Relaxed surfaces of WB4 (P63/mmc)

Miller indices refer to the conventional cell with roughly a = 2.9 Å, c = 10.9 Å. A slab's termination, or an adsorbate's site, needn't be the most stable one. Unless it was free, the lattice is the bulk crystal's, which may come from another functional.

A (10-10) slab with B2 beyond the crystal's formula (66 B and 16 W atoms), relaxed in PBEsol:
82
Lattice="5.8715 0 0 0 10.9516 0 0 0 26.6046" pbc="T T F"
B 1.468 4.112 8.261
B 0.069 4.978 9.048
B 2.867 4.978 9.048
B 0.004 0.479 9.136
B 2.931 0.479 9.136
W 0.02 2.706 9.149
W 2.915 2.706 9.149
B 0.02 6.673 9.16
B 2.915 6.673 9.16
B 0 9.782 9.157
B 2.935 9.782 9.157
B 4.404 4.239 9.81
B 4.404 5.968 9.816
B 1.468 1.215 9.934
B 4.404 1.216 9.877
B 1.468 5.984 9.936
W 1.468 8.2 9.886
W 4.404 8.199 9.862
B 1.468 10.455 9.886
B 4.404 10.457 9.886
B 1.468 4.25 10.032
B 1.468 0.488 11.645
B 4.404 0.491 11.627
W 1.468 2.719 11.621
W 4.404 2.731 11.598
B 4.404 4.979 11.575
B 1.468 6.715 11.616
B 4.404 6.697 11.572
B 1.468 9.729 11.6
B 4.404 9.729 11.581
B 1.468 4.992 11.661
B 2.948 5.976 12.44
B 5.859 5.976 12.44
W 2.943 8.213 12.431
W 5.864 8.213 12.431
B 2.941 10.451 12.439
B 5.867 10.451 12.439
B 2.946 1.218 12.475
B 5.861 1.218 12.475
B 2.951 4.254 12.463
B 5.856 4.254 12.463
B 2.951 6.698 14.142
B 5.856 6.698 14.142
B 2.946 9.733 14.13
B 5.861 9.733 14.13
B 2.941 0.5 14.166
B 5.867 0.5 14.166
W 2.943 2.738 14.173
W 5.864 2.738 14.173
B 2.948 4.976 14.165
B 5.859 4.976 14.165
B 1.468 5.96 14.944
B 1.468 1.223 15.004
B 4.404 1.223 15.023
B 1.468 4.237 14.988
B 4.404 4.254 15.033
B 4.404 5.972 15.029
W 1.468 8.233 14.984
W 4.404 8.22 15.007
B 1.468 10.463 14.959
B 4.404 10.461 14.978
B 1.468 6.701 16.572
B 1.468 0.497 16.718
B 4.404 0.495 16.719
W 1.468 2.751 16.719
W 4.404 2.753 16.742
B 1.468 4.968 16.668
B 1.468 9.737 16.671
B 4.404 9.735 16.728
B 4.404 4.984 16.789
B 4.404 6.712 16.795
B 0 1.17 17.448
B 2.935 1.17 17.448
B 0.02 4.278 17.445
B 2.915 4.278 17.445
W 0.02 8.245 17.456
W 2.915 8.245 17.456
B 0.004 10.472 17.469
B 2.931 10.472 17.469
B 0.069 5.974 17.557
B 2.867 5.974 17.557
B 1.468 6.84 18.344

A (10-10) slab (40 B and 10 W atoms), relaxed in PBEsol:
50
Lattice="2.9357 0 0 0 10.9516 0 0 0 25.7572" pbc="T T F"
B 1.468 0.493 7.459
W 1.468 2.738 7.481
B 1.468 4.983 7.459
B 1.468 6.637 7.462
B 1.468 9.79 7.462
B 0 1.235 8.191
B 0 4.241 8.191
B 0 5.954 8.198
W 0 8.214 8.175
B 0 10.473 8.198
B 0 0.488 9.938
W 0 2.738 9.911
B 0 4.988 9.938
B 0 6.698 9.888
B 0 9.73 9.888
B 1.468 5.971 10.748
W 1.468 8.214 10.725
B 1.468 10.456 10.748
B 1.468 1.219 10.781
B 1.468 4.257 10.781
B 1.468 6.698 12.433
B 1.468 9.73 12.433
B 1.468 0.502 12.475
W 1.468 2.738 12.476
B 1.468 4.974 12.475
B 0 1.222 13.324
B 0 4.254 13.324
B 0 5.977 13.282
W 0 8.214 13.281
B 0 10.45 13.282
B 0 0.496 15.009
W 0 2.738 15.032
B 0 4.98 15.009
B 0 6.695 14.977
B 0 9.732 14.977
B 1.468 5.963 15.819
W 1.468 8.214 15.846
B 1.468 10.464 15.819
B 1.468 1.222 15.869
B 1.468 4.254 15.869
B 1.468 0.478 17.559
W 1.468 2.738 17.583
B 1.468 4.997 17.559
B 1.468 6.71 17.566
B 1.468 9.717 17.566
B 0 1.161 18.295
B 0 4.314 18.295
B 0 5.969 18.298
W 0 8.214 18.276
B 0 10.458 18.298

A (10-10) slab (80 B and 20 W atoms), relaxed in PBEsol:
100
Lattice="5.8715 0 0 0 10.9516 0 0 0 29.1471" pbc="T T F"
B 0 0.494 9.154
B 2.936 0.494 9.154
W 0 2.738 9.176
W 2.936 2.738 9.176
B 0 4.982 9.154
B 2.936 4.982 9.154
B 0 6.637 9.157
B 2.936 6.637 9.157
B 0 9.791 9.157
B 2.936 9.791 9.157
B 1.468 1.235 9.887
B 4.404 1.235 9.887
B 1.468 4.241 9.887
B 4.404 4.241 9.887
B 1.468 5.954 9.894
B 4.404 5.954 9.894
W 1.468 8.214 9.869
W 4.404 8.214 9.869
B 1.468 10.474 9.894
B 4.404 10.474 9.894
B 1.468 0.488 11.633
B 4.404 0.488 11.633
W 1.468 2.738 11.606
W 4.404 2.738 11.606
B 1.468 4.988 11.633
B 4.404 4.988 11.633
B 1.468 6.698 11.582
B 4.404 6.698 11.582
B 1.468 9.73 11.583
B 4.404 9.73 11.583
B 0 5.972 12.443
B 2.936 5.972 12.443
W 0 8.214 12.42
W 2.936 8.214 12.42
B 0 10.456 12.443
B 2.936 10.456 12.443
B 0 1.219 12.476
B 2.936 1.219 12.476
B 0 4.257 12.476
B 2.936 4.257 12.476
B 0 6.698 14.127
B 2.936 6.698 14.128
B 0 9.73 14.128
B 2.936 9.73 14.128
B 0 0.502 14.17
B 2.936 0.502 14.17
W 0 2.738 14.171
W 2.936 2.738 14.171
B 0 4.974 14.171
B 2.936 4.974 14.171
B 1.468 1.222 15.019
B 4.404 1.222 15.019
B 1.468 4.254 15.02
B 4.404 4.254 15.02
B 1.468 5.977 14.977
B 4.404 5.977 14.977
W 1.468 8.214 14.976
W 4.404 8.214 14.976
B 1.468 10.45 14.977
B 4.404 10.45 14.977
B 1.468 0.496 16.704
B 4.403 0.496 16.704
W 1.468 2.738 16.728
W 4.403 2.738 16.728
B 1.468 4.98 16.704
B 4.403 4.98 16.704
B 1.468 6.695 16.671
B 4.403 6.695 16.671
B 1.468 9.732 16.671
B 4.403 9.732 16.671
B 0 5.963 17.514
B 2.936 5.963 17.514
W 0 8.214 17.541
W 2.936 8.214 17.541
B 0 10.464 17.514
B 2.936 10.464 17.514
B 0 1.222 17.565
B 2.936 1.222 17.565
B 0 4.254 17.565
B 2.936 4.254 17.565
B 0 0.478 19.253
B 2.935 0.478 19.253
W 0 2.738 19.278
W 2.935 2.738 19.278
B 0 4.997 19.253
B 2.935 4.997 19.253
B 0 6.711 19.26
B 2.935 6.711 19.26
B 0 9.716 19.26
B 2.935 9.716 19.26
B 1.468 1.16 19.99
B 4.403 1.161 19.99
B 1.468 4.315 19.99
B 4.403 4.315 19.99
B 1.468 5.97 19.993
B 4.403 5.97 19.993
W 1.468 8.213 19.971
W 4.403 8.213 19.971
B 1.468 10.457 19.993
B 4.403 10.457 19.993

A (10-10) slab with B4 beyond the crystal's formula (68 B and 16 W atoms), relaxed in PBEsol:
84
Lattice="2.9357 0 0 0 21.9032 0 0 0 28.2996" pbc="T T F"
B 0 4.277 8.304
B 1.468 3.674 8.381
W 0 2.765 9.949
B 0 5.02 9.941
B 0 0.483 10.004
B 0 6.687 9.961
B 0 9.81 10.006
B 0 11.463 10
W 0 13.696 10.038
B 0 15.939 10.011
B 0 17.592 10.011
B 0 20.732 9.971
B 1.468 1.226 10.746
B 1.468 5.968 10.672
W 1.468 8.222 10.698
B 1.468 10.483 10.739
B 1.468 12.196 10.746
B 1.468 15.198 10.745
B 1.468 16.912 10.741
W 1.468 19.179 10.707
B 1.468 21.426 10.704
B 1.468 4.252 10.833
B 1.468 6.698 12.401
B 1.468 9.736 12.426
B 1.468 17.652 12.425
B 1.468 20.686 12.418
B 1.468 0.499 12.485
W 1.468 2.734 12.49
B 1.468 4.977 12.491
B 1.468 11.446 12.488
W 1.468 13.695 12.469
B 1.468 15.944 12.493
B 0 1.22 13.332
B 0 4.253 13.342
B 0 5.975 13.264
W 0 8.211 13.252
B 0 10.457 13.281
B 0 12.174 13.333
B 0 15.211 13.342
B 0 16.928 13.28
W 0 19.171 13.26
B 0 21.405 13.274
B 0 0.498 15.025
W 0 2.732 15.039
B 0 4.975 15.02
B 0 6.692 14.957
B 0 9.729 14.966
B 0 11.447 15.019
W 0 13.692 15.048
B 0 15.929 15.036
B 0 17.65 14.958
B 0 20.683 14.967
B 1.468 5.959 15.806
W 1.468 8.209 15.831
B 1.468 10.457 15.812
B 1.468 16.926 15.808
W 1.468 19.17 15.809
B 1.468 21.405 15.815
B 1.468 1.217 15.881
B 1.468 4.251 15.875
B 1.468 12.167 15.873
B 1.468 15.205 15.899
B 1.468 17.651 17.466
B 1.468 0.478 17.595
W 1.468 2.725 17.593
B 1.468 4.991 17.558
B 1.468 6.705 17.555
B 1.468 9.707 17.554
B 1.468 11.421 17.561
W 1.468 13.681 17.602
B 1.468 15.936 17.627
B 1.468 20.677 17.553
B 0 1.171 18.328
B 0 4.311 18.289
B 0 5.964 18.288
W 0 8.208 18.261
B 0 10.44 18.3
B 0 12.093 18.294
B 0 15.216 18.338
B 0 21.42 18.296
B 0 16.883 18.359
W 0 19.138 18.351
B 1.468 18.229 19.919
B 0 17.626 19.995

A (10-10) slab with B10 beyond the crystal's formula (42 B and 8 W atoms), relaxed in PBEsol:
50
Lattice="2.9357 0 0 0 10.9516 0 0 0 29.1471" pbc="T T F"
B 0 6.699 9.089
B 0 9.832 9.118
B 0 0.527 9.192
B 0 5.05 9.253
B 1.468 5.976 9.846
B 0 2.088 9.902
B 1.468 4.259 9.867
W 1.468 8.228 9.867
B 1.468 10.443 9.917
B 1.468 1.205 9.971
W 1.468 2.709 11.584
B 1.468 4.963 11.58
B 1.468 6.696 11.568
B 1.468 9.724 11.586
B 1.468 0.461 11.705
B 0 4.245 12.449
B 0 5.968 12.424
W 0 8.203 12.428
B 0 1.209 12.506
B 0 10.442 12.456
B 0 6.692 14.132
B 0 9.725 14.126
B 0 0.504 14.183
W 0 2.742 14.164
B 0 4.972 14.157
B 1.468 1.226 15.021
B 1.468 4.259 15.016
B 1.468 5.98 14.99
W 1.468 8.21 14.983
B 1.468 10.447 14.964
B 1.468 9.743 16.642
B 1.468 0.509 16.691
W 1.468 2.749 16.719
B 1.468 4.983 16.723
B 1.468 6.706 16.698
B 0 10.491 17.442
B 0 1.228 17.561
B 0 4.256 17.579
B 0 5.988 17.567
W 0 8.243 17.563
B 0 0.508 19.23
B 1.468 8.864 19.245
B 0 9.747 19.176
W 0 2.724 19.28
B 0 4.975 19.301
B 0 6.693 19.28
B 1.468 5.902 19.894
B 1.468 1.12 20.029
B 1.468 10.425 19.955
B 1.468 4.252 20.058

A (10-10) slab with B16 beyond the crystal's formula (80 B and 16 W atoms), relaxed in PBEsol:
96
Lattice="5.8715 0 0 2.9357 10.9516 0 0 0 29.1471" pbc="T T F"
B 5.871 1.197 9.129
B 2.937 5.789 9.118
B 2.935 1.175 9.154
B 2.936 4.165 9.203
B 2.934 10.498 9.254
B 5.87 10.478 9.281
B 5.873 4.38 9.511
B 1.442 0.495 9.892
B 4.427 0.494 9.892
W 1.454 2.715 9.903
W 4.418 2.716 9.9
B 1.521 5.033 9.855
B 4.352 5.032 9.854
B 5.869 8.937 9.918
B 4.357 9.719 9.896
B 7.382 9.718 9.899
B 2.02 6.75 10.046
B 3.863 6.744 10.044
B 1.466 1.223 11.601
B 4.405 1.223 11.601
B 1.469 4.268 11.6
B 4.401 4.268 11.598
B 4.395 5.967 11.633
B 7.347 5.968 11.633
W 4.405 8.219 11.595
W 7.334 8.218 11.595
B 4.379 10.462 11.66
B 7.359 10.462 11.66
W 2.937 2.733 12.439
W 5.869 2.747 12.44
B 5.871 6.697 12.431
B 2.935 0.511 12.451
B 5.87 0.491 12.463
B 2.938 4.987 12.463
B 5.868 4.975 12.459
B 2.935 6.697 12.494
B 2.933 9.712 12.468
B 5.869 9.756 12.476
B 2.938 1.23 14.143
B 5.871 1.221 14.141
B 2.941 4.252 14.145
B 5.866 4.257 14.144
B 5.873 5.98 14.143
W 5.871 8.212 14.141
B 2.935 5.971 14.179
W 2.936 8.21 14.158
B 2.935 10.449 14.168
B 5.871 10.453 14.166
B 1.468 0.503 14.979
B 4.405 0.498 14.981
W 1.468 2.741 14.989
W 4.404 2.739 15.006
B 1.468 4.981 14.968
B 4.403 4.972 15.004
B 4.409 6.694 15.003
B 7.334 6.699 15.002
B 4.405 9.73 15.006
B 7.337 9.722 15.004
B 1.47 1.24 16.679
B 4.406 1.196 16.671
B 1.469 4.255 16.653
B 4.404 4.254 16.716
B 4.407 5.977 16.688
B 7.337 5.964 16.684
W 4.406 8.205 16.707
W 7.338 8.219 16.708
B 7.34 10.441 16.696
B 4.405 10.46 16.684
B 2.916 0.489 17.487
B 5.896 0.489 17.487
B 2.928 4.984 17.514
B 5.88 4.984 17.514
B 2.935 6.683 17.547
B 5.874 6.684 17.549
B 2.938 9.728 17.546
B 5.871 9.729 17.546
W 2.941 2.733 17.552
W 5.87 2.733 17.552
B 2.383 4.202 19.101
B 6.412 4.207 19.103
B 2.893 1.233 19.249
B 4.406 2.014 19.229
W 2.95 8.237 19.244
W 5.857 8.235 19.247
B 5.918 1.233 19.252
B 2.882 5.919 19.292
B 5.923 5.92 19.293
B 2.962 10.457 19.255
B 5.848 10.458 19.255
B 4.402 6.572 19.636
B 1.47 0.454 19.893
B 4.405 0.473 19.866
B 7.339 6.786 19.945
B 1.466 5.162 20.029
B 4.404 9.754 20.018
B 7.34 9.777 19.994

A (10-10) slab with B4 beyond the crystal's formula (76 B and 18 W atoms), relaxed in PBEsol:
94
Lattice="2.9357 0 0 0 21.9032 0 0 0 25.7572" pbc="T T F"
B 1.468 17.66 7.388
B 1.468 0.535 7.459
W 1.468 2.779 7.514
B 1.468 5.016 7.49
B 1.468 6.671 7.495
B 1.468 20.789 7.48
B 1.468 16.019 7.57
B 1.468 9.889 7.969
B 0 16.911 8.132
W 0 19.189 8.149
B 0 1.269 8.197
B 0 4.276 8.233
B 0 5.996 8.237
B 0 15.207 8.188
B 0 21.463 8.22
W 0 8.237 8.284
B 0 10.542 8.362
B 0 0.501 9.942
W 0 2.755 9.938
B 0 11.444 9.894
W 0 13.692 9.881
B 0 15.928 9.87
B 0 17.665 9.869
B 0 20.696 9.889
B 0 5 9.981
B 0 6.705 9.952
B 0 9.741 9.983
B 1.468 12.166 10.658
B 1.468 15.191 10.693
B 1.468 16.93 10.709
W 1.468 19.18 10.721
B 1.468 21.419 10.749
B 1.468 1.226 10.787
B 1.468 4.266 10.817
B 1.468 5.973 10.812
W 1.468 8.208 10.815
B 1.468 10.461 10.841
B 1.468 11.441 12.42
W 1.468 13.694 12.386
B 1.468 15.939 12.398
B 1.468 17.651 12.402
B 1.468 20.683 12.427
B 1.468 0.501 12.479
W 1.468 2.739 12.495
B 1.468 4.978 12.518
B 1.468 6.7 12.511
B 1.468 9.733 12.515
B 0 12.17 13.242
B 0 15.204 13.247
B 0 16.925 13.239
B 0 1.22 13.33
B 0 10.462 13.337
W 0 19.164 13.262
B 0 21.402 13.279
B 0 4.252 13.355
B 0 5.964 13.359
W 0 8.209 13.371
B 0 11.443 14.917
W 0 13.695 14.942
B 0 15.931 14.945
B 0 17.637 14.941
B 0 0.485 15.008
W 0 2.723 15.036
B 0 4.973 15.049
B 0 20.678 14.971
B 0 6.712 15.064
B 0 9.737 15.099
B 1.468 12.162 15.774
B 1.468 15.199 15.805
B 1.468 16.903 15.776
W 1.468 19.148 15.819
B 1.468 21.403 15.815
B 1.468 1.207 15.868
B 1.468 4.238 15.888
B 1.468 5.975 15.887
W 1.468 8.211 15.877
B 1.468 10.459 15.863
B 1.468 11.361 17.395
B 1.468 0.44 17.537
W 1.468 13.666 17.473
B 1.468 15.907 17.52
B 1.468 17.627 17.525
W 1.468 2.714 17.609
B 1.468 4.992 17.625
B 1.468 6.696 17.569
B 1.468 20.634 17.56
B 0 12.014 17.788
B 0 5.884 18.188
W 0 19.124 18.243
B 0 1.114 18.278
B 0 15.232 18.262
B 0 16.887 18.267
B 0 21.368 18.298
B 0 4.243 18.369

A (10-10) slab with B18 beyond the crystal's formula (82 B and 16 W atoms), relaxed in PBEsol:
98
Lattice="5.8715 0 0 0 10.9516 0 0 0 29.1471" pbc="T T F"
B 1.484 5.995 8.98
B 2.994 6.746 9.061
B 5.843 6.756 9.061
B 2.94 9.801 9.146
B 5.859 9.817 9.149
B 2.921 0.493 9.256
B 5.863 0.516 9.294
B 2.979 5.073 9.265
B 5.867 5.089 9.275
B 4.433 4.255 9.751
W 1.472 8.248 9.821
B 1.5 1.291 9.893
B 4.349 1.27 9.902
B 5.858 2.094 9.939
B 4.422 6.03 9.858
W 4.402 8.289 9.867
B 1.488 10.5 9.902
B 4.378 10.512 9.927
B 1.498 4.653 10.077
W 4.42 2.748 11.615
W 1.455 2.756 11.639
B 4.413 4.969 11.581
B 1.466 6.692 11.632
B 4.401 6.697 11.56
B 1.469 9.735 11.574
B 4.397 9.75 11.603
B 1.486 0.509 11.655
B 4.382 0.507 11.66
B 1.47 4.984 11.754
B 2.942 5.97 12.434
B 5.863 5.983 12.429
W 2.93 8.209 12.419
W 5.87 8.219 12.423
B 0.002 10.45 12.446
B 0.001 1.211 12.485
B 2.93 1.255 12.461
B 2.95 4.244 12.47
B 5.864 4.263 12.484
B 2.93 10.472 12.457
B 2.939 6.692 14.129
B 5.863 6.701 14.118
B 0 9.724 14.133
B 2.934 9.732 14.13
B 0 0.496 14.17
B 2.934 0.501 14.164
W 0.001 2.74 14.159
W 2.939 2.74 14.175
B 2.95 4.976 14.182
B 5.862 4.982 14.172
B 1.469 1.219 15.017
B 4.404 1.227 15.014
B 1.465 4.26 15.018
B 4.412 4.25 15.029
B 1.453 5.976 14.965
B 4.413 5.97 14.975
W 1.464 8.211 14.972
W 4.403 8.212 14.988
B 1.469 10.45 14.983
B 4.404 10.456 14.977
B 1.474 0.48 16.69
B 4.401 0.501 16.701
W 1.473 2.742 16.728
W 4.405 2.733 16.724
B 1.462 4.982 16.714
B 4.412 4.969 16.718
B 1.454 6.708 16.677
B 4.411 6.689 16.663
B 1.473 9.697 16.686
B 4.403 9.74 16.662
B 2.934 5.967 17.393
B 0.007 1.202 17.544
B 2.938 4.26 17.515
W 2.948 8.195 17.508
W 5.855 8.204 17.532
B 0.022 10.444 17.487
B 2.918 10.443 17.492
B 2.935 1.216 17.573
B 0.003 4.255 17.587
B 5.862 5.983 17.566
B 2.906 6.299 19.07
B 0.025 0.44 19.22
B 2.915 0.452 19.245
B 4.418 8.857 19.208
B 0.054 9.682 19.245
W 0.002 2.662 19.28
W 2.932 2.704 19.326
B 5.853 4.921 19.289
B 2.903 9.661 19.254
B 5.842 6.697 19.396
B 1.424 5.879 19.882
B 4.408 5.862 19.872
B 4.412 10.435 19.853
B 1.483 10.459 19.891
B 4.416 1.134 19.998
B 1.464 1.151 20.001
B 1.409 4.205 20.086
B 4.432 4.195 20.086
B 2.92 4.956 20.167
